Relaxed structures from a DFT study of interstitial H in amorphous In-Ga-Zn oxide (In:Ga:Zn = 1:3:6)

They can include metastable forms and reference structures, such as a clean host or a free molecule. Learned potentials proposed many of the starting structures, and made any amorphous part.

A periodic cell (Ga21HIn7O84Zn42, charge -1), relaxed in HSE06:
155
Lattice="12.4301 0 0 0 12.4301 0 0 0 12.4301" pbc="T T T"
Ga 8.17 9.515 0.128
O 0.552 4.352 0.267
Ga 3.647 8.788 0.328
Zn 5.628 11.463 0.31
Zn 6.192 6.831 0.43
Zn 3.37 1.499 0.471
Zn 5.133 4.095 0.872
O 3.485 5.202 0.891
O 7.533 11.083 0.91
O 5.056 9.765 1.003
Zn 11.318 3.432 1.088
Ga 8.822 12.365 1.185
Zn 11.257 8.607 1.339
O 4.523 0.23 1.41
Ga 1.938 4.322 1.438
O 9.334 8.944 1.389
O 11.508 6.576 1.465
Zn 9.57 5.933 1.663
O 0.673 9.92 1.726
O 2.547 2.653 1.804
O 2.78 8.161 1.792
O 10.616 12.122 1.837
O 9.695 3.968 2.114
O 7.933 1.149 2.196
O 5.658 6.357 2.17
Zn 6.017 1.051 2.324
O 5.928 3.056 2.29
Zn 8.009 3.097 2.543
O 12.246 2.739 2.618
Zn 0.092 11.581 2.632
O 1.712 0.195 2.772
In 3.561 6.475 2.792
O 1.66 5.374 2.936
Zn 5.18 9.464 2.869
Ga 1.366 1.946 3.123
Zn 0.149 6.816 3.085
Ga 1.893 9.305 3.104
Zn 3.557 12.216 3.122
O 8.398 6.629 3.193
O 11.167 8.339 3.413
In 9.07 8.726 3.468
Ga 6.465 7.175 3.576
O 3.488 10.316 3.648
Zn 10.188 0.082 3.743
Zn 10.771 3.426 3.74
O 6.989 9.008 3.776
O 4.593 7.853 4.019
O 5.011 0.823 4.113
O 1.588 7.741 4.125
In 5.24 3.183 4.256
O 0.709 10.353 4.287
O 7.419 3.705 4.405
O 4.14 4.927 4.425
O 12.06 0.386 4.548
O 9.787 1.84 4.473
O 9.747 10.738 4.539
O 2.244 2.563 4.623
Zn 2.192 4.461 4.63
H 12.104 3.212 4.912
O 10.507 5.064 5.024
In 8.456 5.457 5.032
In 11.373 9.416 5.171
O 6.67 6.61 5.336
Zn 3.903 9.243 5.263
Zn 8.116 2.17 5.399
Ga 0.843 11.787 5.431
O 7.452 0.353 5.684
O 9.36 8.232 5.685
Ga 5.663 0.559 5.86
Zn 11.116 1.473 5.856
Zn 1.437 7.01 5.931
O 1.07 5.133 6.035
Zn 4.95 5.916 5.968
Zn 7.253 8.518 5.958
Ga 11.875 4.306 6.124
Zn 8.684 11.361 6.079
O 5.405 2.376 6.219
O 2.094 0.261 6.344
Zn 1.919 2.209 6.501
O 12.176 7.967 6.539
O 5.359 8.96 6.575
O 2.674 9.651 6.798
O 12.238 10.826 6.751
O 3.281 6.519 6.875
O 12.285 2.5 7.042
O 8.606 5.826 7.11
In 10.347 7.01 7.128
O 10.057 0.233 7.155
O 8.485 2.78 7.184
O 7.814 10.043 7.234
O 5.034 11.982 7.285
Zn 3.086 11.501 7.436
Zn 0.89 9.318 7.516
O 3.087 3.438 7.578
O 5.567 4.972 7.639
Zn 3.948 8.197 7.65
Ga 4.978 3.251 7.773
O 11.153 5.032 7.784
Zn 5.971 10.304 7.85
Ga 11.308 11.656 8.142
Ga 8.825 1.297 8.153
Zn 9.238 4.223 8.168
Ga 2.838 5.202 8.178
Zn 7.053 5.998 8.381
O 1.314 6.17 8.722
Ga 11.88 2.129 8.802
O 7.578 0.371 9.011
In 8.596 9.254 8.988
O 10.434 10.387 9.014
O 12.412 0.394 9.063
O 10.006 7.725 9.133
O 6.892 7.816 9.066
Zn 5.162 0.102 9.289
O 5.164 2.201 9.323
O 10.082 2.264 9.252
Ga 12.313 5.148 9.254
O 3.395 8.227 9.416
O 0.716 9.047 9.374
O 3.142 11.873 9.368
O 0.419 3.433 9.623
O 8.304 5.085 9.689
O 5.46 10.1 9.781
O 3.481 4.845 9.894
Ga 1.723 7.62 9.893
Zn 3.453 10.083 10.024
Zn 11.339 9.039 10.086
Zn 1.555 0.107 10.338
Zn 3.51 3.006 10.388
Zn 9.662 6.363 10.545
Ga 5.922 8.435 10.511
O 11.52 5.94 10.636
Zn 7.958 11.951 10.667
O 8.445 10.124 10.838
Ga 6.133 2.01 11.015
Zn 9.57 2.121 11.142
O 6.028 0.164 11.153
O 2.241 1.754 11.225
O 7.748 2.799 11.382
Ga 7.723 4.666 11.404
Zn 0.666 2.855 11.469
Zn 3.503 5.965 11.465
O 1.784 6.969 11.57
O 4.624 7.616 11.675
O 2.593 9.913 11.773
O 0.454 11.8 11.787
O 9.349 0.303 11.873
O 6.081 5.132 11.943
O 7.129 8.169 11.928
O 11.863 8.958 11.928
O 11.314 2.189 12.023
O 4.726 2.654 11.983
O 8.967 5.71 12.253
Zn 0.095 6.292 12.251
Ga 0.836 10.088 12.295
Zn 11.329 0.244 12.383

A periodic cell (Ga21HIn7O84Zn42, charge -1), relaxed in r2SCAN:
155
Lattice="12.4301 0 0 0 12.4301 0 0 0 12.4301" pbc="T T T"
Ga 8.21 9.543 0.114
O 0.596 4.386 0.314
Ga 3.639 8.816 0.343
Zn 5.641 11.458 0.314
Zn 3.405 1.487 0.39
Zn 6.289 6.889 0.399
Zn 5.238 4.166 0.868
O 3.562 5.213 0.879
O 7.567 11.095 0.941
O 5.07 9.784 1.011
Zn 11.41 3.473 1.186
Ga 8.838 12.403 1.185
Zn 11.302 8.599 1.296
O 4.486 0.228 1.396
Ga 2.058 4.3 1.404
O 9.372 8.942 1.373
O 11.481 6.583 1.48
O 2.474 2.557 1.721
Zn 9.53 5.952 1.685
O 0.696 10.002 1.704
O 2.723 8.149 1.76
O 10.653 12.179 1.837
O 9.685 3.957 2.09
O 5.809 6.265 2.111
O 7.932 1.17 2.204
Zn 6.016 1.037 2.285
O 5.91 3.04 2.274
Zn 7.962 3.128 2.556
Zn 0.055 11.602 2.648
In 3.639 6.515 2.772
O 12.341 2.986 2.884
O 1.818 5.318 2.943
Zn 5.201 9.561 2.898
Zn 0.002 6.066 3.098
Ga 1.892 9.317 3.089
Zn 3.566 12.197 3.117
O 1.673 0.228 3.162
Ga 1.454 2.044 3.207
O 8.51 6.689 3.252
O 11.135 8.622 3.417
Ga 6.521 7.185 3.533
In 9.009 8.902 3.456
O 3.48 10.333 3.619
Zn 10.118 0.137 3.717
Zn 10.664 3.365 3.742
H 11.31 7.687 3.699
O 6.991 9.078 3.774
O 4.746 7.881 3.869
O 5.028 0.801 4.073
In 5.105 3.153 4.219
O 0.646 10.375 4.272
O 7.359 3.736 4.413
O 4.232 5.024 4.447
O 2.097 7.941 4.367
O 9.694 1.857 4.473
O 9.631 10.853 4.537
O 11.954 0.425 4.6
O 2.563 2.72 4.551
Zn 2.322 4.634 4.784
O 10.493 4.706 5.127
In 8.472 5.451 5.059
Zn 3.678 8.986 5.198
O 6.737 6.659 5.317
Zn 0.754 6.984 5.32
In 11.268 9.685 5.323
Ga 0.949 11.917 5.27
Zn 8.047 2.247 5.442
O 7.421 0.434 5.726
O 9.386 8.367 5.684
Ga 5.622 0.524 5.839
Zn 10.961 1.43 5.894
Zn 7.2 8.563 5.927
Zn 5.106 5.888 6.039
O 1.042 5.165 6.086
Zn 8.594 11.415 6.139
O 2.246 0.294 6.242
O 5.137 2.306 6.229
Zn 2.685 2.131 6.383
Ga 11.833 4.438 6.356
O 12.088 8.098 6.538
O 5.29 8.908 6.483
O 12.346 10.97 6.742
O 11.98 2.67 6.921
O 2.691 9.679 6.855
O 3.513 6.39 6.992
O 8.654 5.895 7.11
O 9.986 0.247 7.197
In 10.286 7.2 7.246
O 7.745 10.063 7.232
O 8.37 2.823 7.255
O 5.046 11.965 7.288
Zn 3.091 11.488 7.444
Zn 0.926 9.319 7.488
O 5.869 4.864 7.59
Zn 3.884 8.159 7.618
O 3.189 3.426 7.706
Ga 5.115 3.257 7.836
Zn 5.852 10.204 7.792
O 11.121 5.222 7.918
Ga 11.35 11.724 8.121
Ga 8.78 1.338 8.205
Zn 9.216 4.27 8.189
Ga 2.845 5.217 8.226
Zn 7.104 6.08 8.418
Ga 11.838 2.246 8.727
O 1.353 6.224 8.789
O 10.475 10.381 8.89
O 7.562 0.319 9.021
O 12.418 0.527 9
O 6.844 7.886 9.037
In 8.54 9.364 9.026
Zn 5.38 0.071 9.252
O 10.05 2.322 9.284
O 9.952 7.812 9.256
O 5.262 2.183 9.358
Ga 12.324 5.269 9.355
O 3.481 8.308 9.448
O 0.736 9.084 9.371
O 3.148 11.956 9.35
O 0.395 3.507 9.593
O 8.358 5.163 9.714
O 5.498 10.2 9.775
O 3.548 4.86 9.917
Ga 1.792 7.699 9.922
Zn 3.461 10.187 10.005
Zn 11.347 9.109 10.081
Zn 1.561 0.184 10.268
Zn 3.55 3.014 10.349
Ga 5.835 8.473 10.477
Zn 9.658 6.459 10.651
Zn 8.001 12.01 10.726
O 11.506 5.984 10.762
O 8.629 10.223 10.884
Ga 6.162 2.036 11.07
O 6.101 0.189 11.226
O 2.251 1.81 11.185
Zn 9.623 2.23 11.205
O 7.779 2.848 11.421
Zn 0.682 2.918 11.442
Ga 7.71 4.713 11.39
Zn 3.581 5.979 11.463
O 1.846 7.002 11.591
O 4.642 7.644 11.713
O 0.469 11.859 11.729
O 7.144 8.251 11.843
O 2.624 9.968 11.765
O 9.389 0.388 11.89
O 6.046 5.199 11.851
O 11.903 8.994 11.915
O 4.742 2.696 12.001
O 11.364 2.253 12.104
O 8.87 5.809 12.31
Zn 0.175 6.359 12.305
Ga 0.864 10.151 12.269
Zn 11.357 0.283 12.362

A periodic cell (Ga21HIn7O84Zn42, charge -1), relaxed in HSE06:
155
Lattice="12.4301 0 0 0 12.4301 0 0 0 12.4301" pbc="T T T"
Ga 8.191 9.546 0.122
O 0.617 4.383 0.309
Ga 3.654 8.816 0.339
Zn 5.643 11.471 0.33
Zn 3.401 1.506 0.433
Zn 6.266 6.866 0.383
Zn 5.233 4.149 0.855
O 3.574 5.215 0.86
O 7.569 11.102 0.938
O 5.077 9.782 1.009
Zn 11.409 3.473 1.162
Ga 8.841 12.401 1.188
Zn 11.281 8.592 1.284
O 4.507 0.237 1.409
Ga 2.072 4.314 1.406
O 9.351 8.948 1.38
O 11.473 6.583 1.45
Zn 9.532 5.954 1.663
O 0.713 9.969 1.715
O 2.5 2.594 1.767
O 2.768 8.154 1.772
O 10.65 12.165 1.84
O 9.689 3.967 2.073
O 5.806 6.284 2.117
O 7.93 1.169 2.19
Zn 6.01 1.062 2.318
O 5.94 3.066 2.284
Zn 7.988 3.119 2.528
Zn 0.093 11.584 2.641
O 12.309 2.983 2.839
In 3.659 6.512 2.764
O 1.849 5.349 2.923
Zn 5.178 9.542 2.897
O 1.671 0.243 3.006
Zn 12.413 6.064 3.088
Ga 1.91 9.312 3.096
Zn 3.552 12.222 3.124
Ga 1.402 2.032 3.194
O 8.511 6.682 3.253
O 11.115 8.637 3.402
Ga 6.52 7.182 3.543
In 9.005 8.884 3.457
O 3.484 10.348 3.625
Zn 10.174 0.117 3.728
Zn 10.652 3.362 3.727
H 11.335 7.714 3.68
O 6.998 9.063 3.781
O 4.745 7.868 3.885
O 5.003 0.856 4.094
In 5.249 3.208 4.253
O 0.632 10.392 4.283
O 7.427 3.742 4.405
O 2.093 7.981 4.396
O 9.718 1.831 4.468
O 4.237 4.983 4.453
O 9.652 10.842 4.55
O 12.002 0.461 4.61
O 2.328 2.707 4.63
Zn 2.307 4.623 4.748
In 8.498 5.468 5.054
O 10.468 4.628 5.172
Zn 3.667 8.997 5.208
O 6.74 6.64 5.315
Zn 0.702 6.97 5.264
In 11.261 9.65 5.31
Zn 8.078 2.226 5.442
Ga 0.889 11.876 5.356
O 7.418 0.414 5.687
O 9.392 8.354 5.679
Ga 5.628 0.563 5.843
Zn 10.977 1.452 5.901
Zn 7.184 8.56 5.924
Zn 5.098 5.881 6.046
O 1.069 5.168 6.111
Zn 8.596 11.417 6.131
O 5.316 2.368 6.219
O 2.175 0.293 6.292
Ga 11.863 4.443 6.345
Zn 2.364 2.179 6.45
O 12.076 8.095 6.54
O 5.287 8.922 6.494
O 12.294 10.937 6.759
O 12.059 2.666 6.923
O 2.69 9.699 6.879
O 3.526 6.398 7.01
O 8.661 5.912 7.098
O 10.004 0.256 7.199
O 8.445 2.815 7.235
In 10.293 7.197 7.239
O 7.76 10.057 7.236
O 5.047 11.995 7.282
Zn 3.1 11.511 7.447
Zn 0.927 9.294 7.481
O 5.842 4.872 7.62
Zn 3.884 8.167 7.629
O 3.174 3.421 7.674
Ga 5.089 3.256 7.821
Zn 5.866 10.235 7.779
O 11.13 5.216 7.904
Ga 11.337 11.723 8.142
Ga 8.804 1.345 8.212
Zn 9.23 4.286 8.158
Ga 2.843 5.215 8.214
Zn 7.105 6.073 8.42
Ga 11.854 2.235 8.726
O 1.354 6.213 8.794
O 7.571 0.365 9.033
O 0.006 0.518 8.989
In 8.545 9.358 9.024
O 10.448 10.423 8.951
O 6.871 7.882 9.053
O 9.959 7.822 9.232
Zn 5.31 0.081 9.273
O 10.08 2.303 9.285
Ga 12.329 5.258 9.338
O 5.24 2.192 9.354
O 3.45 8.304 9.447
O 0.72 9.069 9.363
O 3.162 11.95 9.367
O 0.396 3.501 9.59
O 8.368 5.152 9.699
O 5.49 10.181 9.759
O 3.524 4.848 9.912
Ga 1.775 7.692 9.918
Zn 3.461 10.169 10.013
Zn 11.348 9.122 10.084
Zn 1.571 0.184 10.293
Zn 3.564 3.011 10.373
Ga 5.864 8.481 10.483
Zn 9.666 6.445 10.623
O 11.51 5.976 10.737
Zn 7.991 12.007 10.718
O 8.566 10.207 10.877
Ga 6.169 2.027 11.048
O 6.088 0.185 11.211
O 2.254 1.811 11.208
Zn 9.626 2.202 11.194
O 7.782 2.84 11.394
Zn 0.683 2.918 11.441
Ga 7.723 4.702 11.373
Zn 3.562 5.99 11.448
O 1.834 7.009 11.586
O 4.644 7.649 11.691
O 0.473 11.848 11.743
O 6.067 5.177 11.849
O 2.624 9.96 11.775
O 9.389 0.371 11.893
O 7.134 8.247 11.867
O 11.893 9.02 11.92
O 4.761 2.674 12.004
O 11.366 2.243 12.094
O 8.877 5.798 12.286
Zn 0.169 6.337 12.288
Ga 0.871 10.144 12.287
Zn 11.358 0.278 12.374

A periodic cell (Ga21HIn7O84Zn42, charge -1), relaxed in r2SCAN:
155
Lattice="12.4301 0 0 0 12.4301 0 0 0 12.4301" pbc="T T T"
Ga 8.23 9.541 0.087
Zn 5.673 11.386 0.25
O 0.6 4.309 0.267
Zn 3.5 1.455 0.358
Zn 6.293 6.829 0.415
Ga 3.732 8.791 0.416
Zn 5.199 3.938 0.694
O 3.623 5.167 0.872
O 7.56 11.071 0.913
Zn 11.408 3.259 1.036
O 5.128 9.731 1.144
Ga 8.84 12.39 1.053
Zn 11.236 8.579 1.223
O 4.551 0.164 1.37
Ga 2.052 4.3 1.362
O 9.385 9.021 1.444
O 11.529 6.651 1.558
O 2.626 2.603 1.701
Zn 9.663 5.792 1.687
O 0.574 9.814 1.754
O 10.624 12.101 1.795
O 2.832 8.089 1.853
O 9.737 3.8 1.973
O 7.968 1.124 2.143
O 5.869 2.947 2.189
O 5.836 6.556 2.219
Zn 6.076 0.931 2.27
Zn 7.956 3.074 2.408
Zn 0.062 11.587 2.634
O 1.743 0.145 2.729
O 12.355 2.83 2.725
In 3.757 6.401 2.77
O 1.784 5.346 2.878
Ga 1.483 1.912 3.044
Zn 5.252 9.175 2.989
Ga 1.919 9.253 3.092
Zn 3.61 12.091 3.063
Zn 0.177 6.394 3.179
O 8.72 6.219 3.396
Ga 7.028 6.952 3.515
In 9.142 9.411 3.544
Zn 10.698 3.207 3.614
O 3.527 10.229 3.63
Zn 10.034 0.052 3.654
O 7.115 8.81 3.801
O 5.133 0.672 4.136
In 5.074 3.028 4.136
H 10.31 6.552 4.114
O 1.194 7.841 4.153
O 7.29 3.547 4.281
O 4.165 4.89 4.338
O 4.42 7.736 4.285
O 0.763 10.384 4.257
O 9.691 1.755 4.428
O 11.958 0.356 4.484
O 2.432 2.549 4.518
O 8.904 11.216 4.516
Zn 2.25 4.449 4.593
O 11.175 6.691 4.553
In 11.675 8.867 4.715
O 10.393 4.236 5.201
Zn 8.035 2.095 5.298
In 8.396 4.996 5.318
O 6.748 6.454 5.29
Zn 3.863 9.284 5.327
Ga 0.745 11.805 5.433
Zn 11.005 1.426 5.817
O 0.975 5.133 5.808
Zn 4.883 6.067 5.783
Ga 5.582 0.593 5.99
Zn 1.421 7.014 6.016
Zn 7.141 8.289 6.034
O 5.177 2.394 6.15
O 2.088 0.302 6.247
O 7.399 0.621 6.343
Ga 11.835 4.393 6.266
Zn 2.059 2.222 6.42
Zn 8.513 11.353 6.357
O 12.213 8.047 6.64
O 5.435 9.038 6.63
O 8.912 8.713 6.676
O 12.279 2.591 6.804
O 3.229 6.544 6.842
O 2.68 9.63 6.852
O 12.304 10.98 6.853
O 8.359 3.079 7.039
O 10.001 0.381 7.222
O 8.688 5.891 7.161
In 10.339 7.202 7.23
Zn 2.962 11.509 7.411
O 4.893 12.004 7.369
O 3.043 3.52 7.525
O 5.54 5.055 7.563
Zn 0.832 9.441 7.567
Ga 4.953 3.328 7.703
Zn 3.988 8.2 7.665
O 11.193 5.196 7.834
Ga 8.606 1.493 7.929
Zn 5.905 10.359 7.999
O 7.724 10.929 8.064
Ga 2.872 5.255 8.211
Ga 11.281 11.772 8.162
Zn 9.309 4.282 8.291
Zn 7.034 6 8.401
Ga 11.887 2.267 8.646
O 1.306 6.208 8.704
In 8.642 9.243 8.851
O 6.859 7.839 9.023
O 10.495 10.46 9.046
O 12.374 0.558 9.064
O 10.117 2.563 9.067
O 5.149 2.188 9.189
Ga 12.323 5.205 9.329
O 10.098 7.759 9.294
Zn 4.815 0.109 9.405
O 3.436 8.113 9.436
O 0.821 9.127 9.445
O 2.973 11.793 9.371
O 7.809 1.154 9.512
O 0.522 3.485 9.497
O 8.286 5.152 9.743
O 3.529 4.852 9.898
Ga 1.73 7.614 9.915
O 5.324 10.062 9.891
Zn 3.341 9.995 10.046
Zn 11.382 9.139 10.087
Zn 1.469 0.154 10.332
Zn 7.959 11.851 10.348
Zn 3.627 2.997 10.35
Ga 5.939 8.43 10.519
Zn 9.659 6.442 10.648
Ga 6.397 1.904 10.764
O 11.474 5.794 10.775
O 8.485 10.107 10.79
Zn 9.537 2.069 10.917
O 6.006 0.05 11.02
O 2.299 1.766 11.173
Zn 0.703 2.87 11.352
Ga 7.766 4.666 11.463
Zn 3.581 5.988 11.453
O 7.827 2.833 11.587
O 1.795 6.897 11.573
O 4.668 7.614 11.739
O 9.391 0.263 11.753
O 4.904 2.516 11.811
O 0.463 11.747 11.779
O 11.363 2.156 11.889
O 6.092 5.157 11.924
O 7.192 8.179 11.907
O 11.93 8.875 11.888
O 2.633 9.886 11.87
Zn 11.31 0.205 12.238
O 8.919 5.816 12.342
Zn 0.118 6.27 12.313
Ga 0.86 10.046 12.319

A periodic cell (Ga21HIn7O84Zn42, charge -1), relaxed in HSE06:
155
Lattice="12.4301 0 0 0 12.4301 0 0 0 12.4301" pbc="T T T"
Ga 8.223 9.544 0.09
O 0.615 4.305 0.275
Zn 5.664 11.395 0.264
Zn 3.501 1.46 0.363
Zn 6.276 6.825 0.404
Ga 3.731 8.788 0.411
Zn 5.207 3.931 0.694
O 3.632 5.164 0.872
O 7.557 11.079 0.897
Zn 11.423 3.256 1.048
O 5.117 9.732 1.141
Ga 8.839 12.386 1.059
Zn 11.226 8.583 1.208
O 4.558 0.174 1.384
Ga 2.069 4.294 1.362
O 9.381 9.042 1.446
O 11.531 6.659 1.528
O 2.619 2.6 1.709
Zn 9.667 5.794 1.671
O 0.591 9.823 1.763
O 10.617 12.101 1.796
O 2.848 8.089 1.857
O 9.749 3.811 1.977
O 7.97 1.12 2.142
O 5.893 2.967 2.207
O 5.829 6.593 2.219
Zn 6.073 0.948 2.3
Zn 7.982 3.062 2.414
O 1.742 0.147 2.746
O 12.351 2.816 2.729
Zn 0.069 11.579 2.663
In 3.762 6.4 2.767
O 1.804 5.346 2.87
Zn 5.242 9.165 2.981
Ga 1.48 1.911 3.051
Zn 0.197 6.399 3.136
Ga 1.924 9.253 3.095
Zn 3.61 12.098 3.071
O 8.712 6.235 3.381
Ga 7.023 6.968 3.512
In 9.148 9.406 3.544
Zn 10.702 3.218 3.62
O 3.526 10.229 3.634
Zn 10.027 0.059 3.653
O 7.123 8.816 3.802
O 5.136 0.7 4.147
H 10.324 6.558 4.057
O 1.197 7.838 4.143
In 5.158 3.071 4.157
O 7.33 3.568 4.294
O 4.175 4.882 4.329
O 4.411 7.728 4.282
O 0.756 10.361 4.275
O 9.705 1.762 4.433
O 11.944 0.32 4.495
O 2.37 2.546 4.54
O 11.191 6.675 4.485
O 8.904 11.205 4.494
Zn 2.256 4.439 4.582
In 11.672 8.834 4.697
O 10.392 4.245 5.207
Zn 8.071 2.124 5.334
In 8.424 5.045 5.285
O 6.752 6.458 5.28
Zn 3.864 9.283 5.327
Ga 0.732 11.78 5.449
Zn 11.009 1.408 5.823
O 0.97 5.115 5.801
Zn 4.879 6.076 5.774
Ga 5.592 0.612 5.991
Zn 1.404 6.991 5.999
Zn 7.141 8.294 6.031
O 5.203 2.415 6.151
O 2.059 0.29 6.262
O 7.401 0.628 6.33
Ga 11.831 4.391 6.272
Zn 8.51 11.371 6.334
Zn 2.035 2.213 6.429
O 12.187 8.024 6.619
O 5.424 9.022 6.632
O 8.916 8.689 6.683
O 12.257 2.592 6.817
O 3.22 6.536 6.841
O 2.672 9.629 6.849
O 12.295 10.971 6.873
O 8.365 3.058 7.072
O 8.695 5.883 7.145
O 10.004 0.379 7.233
In 10.326 7.204 7.259
Zn 2.965 11.51 7.411
O 4.894 12.014 7.356
O 3.046 3.512 7.532
Zn 0.818 9.417 7.548
O 5.531 5.061 7.568
Ga 4.952 3.335 7.706
Zn 3.961 8.195 7.664
O 11.192 5.197 7.834
Ga 8.616 1.48 7.954
Zn 5.898 10.358 7.983
O 7.718 10.903 8.02
Ga 2.879 5.249 8.209
Ga 11.278 11.768 8.174
Zn 9.306 4.275 8.285
Zn 7.037 6.004 8.396
Ga 11.874 2.26 8.652
O 1.313 6.189 8.709
In 8.64 9.259 8.846
O 6.873 7.841 9.032
O 12.369 0.557 9.064
O 10.111 2.549 9.083
O 10.477 10.478 9.068
O 5.152 2.194 9.189
Ga 12.326 5.197 9.321
O 10.084 7.773 9.296
Zn 4.816 0.112 9.397
O 3.416 8.12 9.434
O 0.792 9.092 9.422
O 2.977 11.789 9.372
O 7.793 1.129 9.512
O 0.501 3.477 9.502
O 8.289 5.153 9.735
O 3.531 4.851 9.895
Ga 1.722 7.607 9.909
O 5.324 10.056 9.876
Zn 11.375 9.146 10.089
Zn 3.349 9.994 10.055
Zn 1.472 0.159 10.332
Zn 3.635 2.995 10.35
Zn 7.956 11.855 10.397
Ga 5.956 8.441 10.518
Zn 9.661 6.432 10.637
Ga 6.394 1.898 10.759
O 11.48 5.803 10.756
O 8.463 10.096 10.788
Zn 9.541 2.067 10.935
O 5.992 0.054 11.023
O 2.3 1.771 11.174
Zn 0.699 2.868 11.354
Ga 7.766 4.667 11.45
Zn 3.579 5.995 11.447
O 7.822 2.838 11.562
O 1.794 6.895 11.565
O 4.668 7.623 11.725
O 9.39 0.263 11.765
O 4.909 2.514 11.813
O 0.472 11.759 11.79
O 11.363 2.154 11.905
O 6.102 5.152 11.929
O 7.18 8.189 11.922
O 11.929 8.916 11.893
O 2.628 9.877 11.872
Zn 11.314 0.207 12.264
O 8.918 5.808 12.331
Zn 0.124 6.253 12.297
Ga 0.865 10.064 12.334

A periodic cell (Ga21In7O84Zn42), relaxed in r2SCAN:
154
Lattice="12.4301 0 0 0 12.4301 0 0 0 12.4301" pbc="T T T"
Ga 8.158 9.541 0.174
O 0.565 4.352 0.282
Zn 5.607 11.459 0.329
Zn 3.447 1.515 0.444
Ga 3.654 8.807 0.388
Zn 6.263 6.855 0.46
Zn 5.177 4.034 0.799
O 3.542 5.169 0.895
O 7.528 11.117 0.95
Zn 11.374 3.458 1.148
O 5.076 9.772 1.066
Ga 8.827 12.397 1.231
O 4.501 0.222 1.443
Ga 1.976 4.327 1.43
Zn 11.246 8.601 1.398
O 9.319 8.934 1.431
O 11.502 6.558 1.535
Zn 9.565 5.925 1.734
O 2.514 2.619 1.771
O 2.768 8.153 1.831
O 0.677 9.923 1.752
O 10.641 12.139 1.876
O 9.668 3.933 2.087
O 5.739 6.363 2.196
Zn 6.021 1.015 2.333
O 7.929 1.152 2.272
O 5.897 3.031 2.279
Zn 7.947 3.123 2.518
Zn 0.067 11.574 2.629
O 12.274 2.894 2.806
In 3.629 6.462 2.775
O 1.676 0.191 2.871
O 1.698 5.412 2.91
Zn 5.207 9.472 2.929
Ga 1.376 1.961 3.143
Zn 0.197 6.828 3.103
Ga 1.887 9.312 3.143
Zn 3.541 12.204 3.142
O 8.46 6.6 3.313
O 11.166 8.35 3.464
In 9.075 8.739 3.527
Ga 6.495 7.166 3.641
Zn 10.646 3.31 3.721
O 3.48 10.313 3.683
Zn 10.195 0.057 3.778
O 7 9.01 3.842
O 5.003 0.791 4.138
O 4.611 7.845 4.051
In 5.168 3.158 4.241
O 1.556 7.773 4.19
O 0.681 10.402 4.304
O 7.383 3.699 4.405
O 4.135 4.953 4.436
O 9.717 1.789 4.51
O 12.03 0.481 4.626
O 2.304 2.614 4.608
Zn 2.183 4.515 4.604
O 9.734 10.761 4.604
O 10.504 4.698 5.089
In 8.45 5.392 5.124
In 11.388 9.44 5.226
Zn 3.889 9.223 5.285
Zn 8.038 2.177 5.426
O 6.678 6.609 5.409
Ga 0.833 11.851 5.433
O 7.419 0.382 5.842
O 9.355 8.293 5.785
Ga 5.612 0.553 5.911
Zn 10.975 1.439 5.935
O 0.966 5.155 5.924
Zn 4.937 5.924 5.987
Zn 1.429 7.038 5.99
Zn 7.252 8.526 6.034
Zn 8.653 11.372 6.121
O 5.354 2.383 6.22
Ga 11.815 4.416 6.329
O 2.112 0.299 6.352
Zn 2.074 2.222 6.472
O 12.175 7.993 6.623
O 5.35 8.964 6.599
O 2.658 9.634 6.822
O 12.249 10.879 6.789
O 12.178 2.638 6.901
O 3.244 6.511 6.887
O 8.534 2.876 7.164
O 8.639 5.865 7.163
O 9.984 0.272 7.271
In 10.321 7.141 7.289
O 7.772 10.109 7.318
Zn 3.047 11.474 7.432
O 4.987 11.998 7.362
O 3.069 3.483 7.572
Zn 0.884 9.356 7.583
O 5.564 4.988 7.662
Zn 3.948 8.185 7.669
Ga 4.965 3.265 7.778
O 11.14 5.16 7.917
Zn 5.907 10.309 7.897
Ga 8.838 1.452 8.233
Ga 2.841 5.227 8.239
Ga 11.304 11.694 8.183
Zn 9.247 4.278 8.274
Zn 7.035 6.013 8.42
Ga 11.905 2.233 8.738
O 1.299 6.2 8.746
O 12.42 0.497 9.008
O 10.442 10.402 9.037
O 6.857 7.839 9.073
In 8.555 9.287 9.062
O 5.112 2.17 9.286
O 10.138 2.443 9.277
O 9.987 7.775 9.289
Zn 4.925 0.073 9.406
O 7.619 0.868 9.392
Ga 12.321 5.2 9.382
O 3.408 8.189 9.443
O 0.727 9.085 9.447
O 3.029 11.832 9.375
O 0.491 3.473 9.594
O 8.288 5.144 9.75
O 5.402 10.106 9.809
O 3.495 4.851 9.93
Ga 1.721 7.63 9.944
Zn 3.391 10.052 10.045
Zn 11.333 9.103 10.167
Zn 1.504 0.144 10.355
Zn 3.58 3.013 10.427
Ga 5.872 8.434 10.529
Zn 9.632 6.423 10.681
Zn 7.945 11.984 10.74
Ga 6.292 1.934 10.85
O 11.477 5.917 10.766
O 8.479 10.195 10.896
O 5.96 0.095 11.148
O 2.272 1.76 11.227
Zn 9.604 2.186 11.188
O 7.788 2.838 11.495
Zn 0.697 2.861 11.463
Ga 7.697 4.689 11.458
Zn 3.552 5.974 11.494
O 1.792 6.946 11.608
O 4.622 7.633 11.733
O 2.598 9.924 11.818
O 0.41 11.776 11.758
O 9.364 0.355 11.927
O 4.857 2.583 11.918
O 6.033 5.189 11.918
O 7.139 8.204 11.911
O 11.868 8.921 11.987
O 11.362 2.207 12.075
Zn 0.11 6.322 12.334
Ga 0.835 10.081 12.321
Zn 11.325 0.253 12.394
O 8.878 5.791 12.352
